Relaxed structures: InP/In0.625Ga0.375P on In0.625Ga0.375P(001)

Each layer is strained to the substrate's lattice, and an alloy is one quasirandom cell.

A superlattice of the two layers (Ga7In41P48), relaxed in r2SCAN:
96
Lattice="8.0836 0 0 0 8.0836 0 0 0 35.3749" pbc="T T T"
In 0.012 0 0.812
In 4.033 0 0.862
In 0.013 4.042 0.858
In 4.032 4.042 0.87
P 6.078 0 2.337
P 2.009 0 2.36
P 2.019 4.042 2.379
P 6.068 4.042 2.356
In 2.019 2.016 3.875
In 6.068 2.016 3.859
In 2.019 6.068 3.875
In 6.068 6.068 3.859
P 4.048 2.019 5.372
P 8.081 2.02 5.378
P 4.048 6.065 5.372
P 8.081 6.064 5.378
In -0.001 0 6.885
In 4.046 0 6.883
In -0.001 4.042 6.885
In 4.045 4.042 6.882
P 2.022 0 8.388
P 6.065 0 8.392
P 2.022 4.042 8.392
P 6.065 4.042 8.396
In 2.018 2.018 9.9
In 6.068 2.018 9.901
In 2.018 6.066 9.9
In 6.068 6.066 9.901
P 0.001 2.009 11.417
P 4.043 2.018 11.4
P 0.001 6.075 11.417
P 4.043 6.066 11.4
In 4.044 0 12.911
In -0.001 4.042 12.907
In 4.045 4.042 12.9
In -0.001 0 12.951
P 2.043 0 14.442
P 6.042 0 14.449
P 2.025 4.042 14.402
P 6.06 4.042 14.41
In 2.045 2.039 15.928
In 6.04 2.039 15.939
In 2.045 6.044 15.928
In 6.04 6.044 15.939
P 0.006 2.018 17.401
P 0.006 6.066 17.401
P 4.036 2.115 17.487
P 4.036 5.969 17.487
In 0.011 0 18.903
In 4.031 0 18.898
In 0.012 4.042 18.895
Ga 4.035 4.042 18.864
P 5.947 4.042 20.248
P 2.141 4.042 20.288
P 2.022 0 20.422
P 6.062 0 20.382
In 6.022 2.063 21.815
In 6.022 6.02 21.815
In 2.065 2.063 21.871
In 2.065 6.021 21.871
P 8.059 2.133 23.297
P 8.059 5.95 23.297
P 4.073 2.02 23.415
P 4.073 6.063 23.415
Ga 4.083 0 24.704
In 8.036 0 24.683
Ga 4.074 4.042 24.686
Ga 8.038 4.042 24.674
P 2.014 4.042 25.877
P 2.126 0 25.991
P 6.054 4.042 26.052
P 5.951 0 26.165
In 2.056 2.062 27.422
Ga 6.021 2.06 27.422
In 2.056 6.022 27.422
Ga 6.021 6.024 27.422
P 7.978 2.023 28.74
P 7.978 6.06 28.74
P 4.142 2.137 28.869
P 4.142 5.947 28.869
In 4.085 0 30.25
In 8.036 0 30.242
In 8.045 4.042 30.249
Ga 4.095 4.042 30.278
P 2.121 4.042 31.607
P 2.016 0 31.692
P 5.974 4.042 31.707
P 6.063 0 31.793
In 2.042 2.044 33.174
In 6.046 2.044 33.247
In 2.042 6.04 33.174
In 6.046 6.04 33.247
P 0.023 2.044 34.696
P 4.022 2.025 34.738
P 0.023 6.04 34.696
P 4.022 6.059 34.738
